Relaxed crystal structures

TlPO3 (P-421c), relaxed in r2SCAN+rVV10:
{"group": "P-42_1c", "cell": {"a": 7.528, "c": 10.959}, "sites": [["Tl", "4c", 0, 0, 0.167], ["Tl", "4d", 0, 0.5, 0.2294], ["P", "8e", 0.1519, 0.223, 0.466], ["O", "8e", 0.0597, 0.8021, 0.4449], ["O", "8e", 0.1109, 0.3098, 0.0346], ["O", "8e", 0.1985, 0.7704, 0.6582]]}

TlAsO3 (P-31c), relaxed in r2SCAN+rVV10:
{"group": "P-31c", "cell": {"a": 4.878, "c": 15.104}, "sites": [["Tl", "4f", "2/3", "1/3", 0.4271], ["As", "2a", 0, 0, 0.25], ["As", "2c", "1/3", "2/3", 0.25], ["O", "12i", 0.0488, 0.3333, 0.3184]]}

TlAsO3 (P-421c), no spin, relaxed in r2SCAN+rVV10:
{"group": "P-42_1c", "cell": {"a": 7.705, "c": 11.204}, "sites": [["Tl", "4c", 0, 0, 0.1737], ["Tl", "4d", 0, 0.5, 0.2269], ["As", "8e", 0.1575, 0.235, 0.4635], ["O", "8e", 0.0671, 0.798, 0.4349], ["O", "8e", 0.0831, 0.3052, 0.0354], ["O", "8e", 0.2043, 0.7606, 0.6707]]}

Tl2P2S6 (Immm), relaxed in r2SCAN+rVV10:
{"group": "Immm", "cell": {"a": 7.831, "b": 6.87, "c": 9.008}, "sites": [["Tl", "4f", 0.2357, 0.5, 0], ["P", "4i", 0, 0, 0.1635], ["S", "4e", 0.1988, 0, 0], ["S", "8l", 0, 0.2445, 0.2792]]}

TlTaS3 (Pnma), relaxed in r2SCAN+rVV10:
{"group": "Pnma", "cell": {"a": 9.195, "b": 3.503, "c": 14.274}, "sites": [["Tl", "4c", 0.4684, 0.25, 0.8282], ["Ta", "4c", 0.162, 0.25, 0.0699], ["S", "4c", 0.258, 0.25, 0.2142], ["S", "4c", 0.1881, 0.25, 0.4995], ["S", "4c", 0.0229, 0.25, 0.9002]]}

TlAlAs2O6 (P312), relaxed in r2SCAN+rVV10:
{"group": "P312", "cell": {"a": 4.807, "c": 14.21}, "sites": [["Tl", "2g", 0, 0, 0.1905], ["As", "1c", "1/3", "2/3", 0], ["As", "1e", "2/3", "1/3", 0], ["O", "6l", 0.3788, 0, 0.0728], ["Al", "1b", 0, 0, 0.5], ["Al", "1f", "2/3", "1/3", 0.5], ["As", "2h", "1/3", "2/3", 0.3697], ["O", "6l", -0.0034, 0.6664, 0.4277]]}

TlAlAs2O6 (R3), relaxed in r2SCAN+rVV10:
{"group": "R3", "cell": {"a": 4.88, "c": 21.014}, "sites": [["Tl", "3a", 0, 0, 0.127], ["As", "3a", 0, 0, 0.9125], ["Al", "3a", 0, 0, 0.3355], ["As", "3a", 0, 0, 0.677], ["O", "9b", 0.3805, 0.0017, 0.0484], ["O", "9b", 0.668, 0.0077, 0.9505]]}

TlAlAs2O6 (P-3), relaxed in r2SCAN+rVV10:
{"group": "P-3", "cell": {"a": 4.809, "c": 28.163}, "sites": [["Tl", "2d", "1/3", "2/3", 0.0407], ["Tl", "2d", "1/3", "2/3", 0.2329], ["As", "2c", 0, 0, 0.1368], ["As", "2d", "2/3", "1/3", 0.1368], ["O", "6g", 0.7123, 0.6667, 0.1735], ["O", "6g", 0.9547, 0.6667, 0.1001], ["Al", "2c", 0, 0, 0.3889], ["Al", "2d", "1/3", "2/3", 0.3889], ["As", "2d", "2/3", "1/3", 0.3232], ["As", "2d", "2/3", "1/3", 0.4546], ["O", "6g", 0.3301, 0.333, 0.3524], ["O", "6g", 0.0033, 0.3331, 0.4254]]}

TlAlAs2O6 (P21), relaxed in r2SCAN+rVV10:
{"group": "P2_1", "cell": {"a": 7.729, "b": 7.828, "c": 6.129, "beta": 95.69}, "sites": [["Tl", "2a", 0.1115, 0.161, 0.4956], ["Al", "2a", 0.7562, -0.0047, -0.0095], ["As", "2a", 0.8835, 0.3513, 0.946], ["As", "2a", 0.6049, 0.6388, 0.9977], ["O", "2a", 0.7168, 0.4794, 0.8331], ["O", "2a", 0.9153, 0.355, 0.215], ["O", "2a", 0.8419, 0.1573, 0.8286], ["O", "2a", 0.0622, 0.4243, 0.8279], ["O", "2a", 0.6663, 0.8163, 0.8487], ["O", "2a", 0.4009, 0.5954, 0.8671]]}
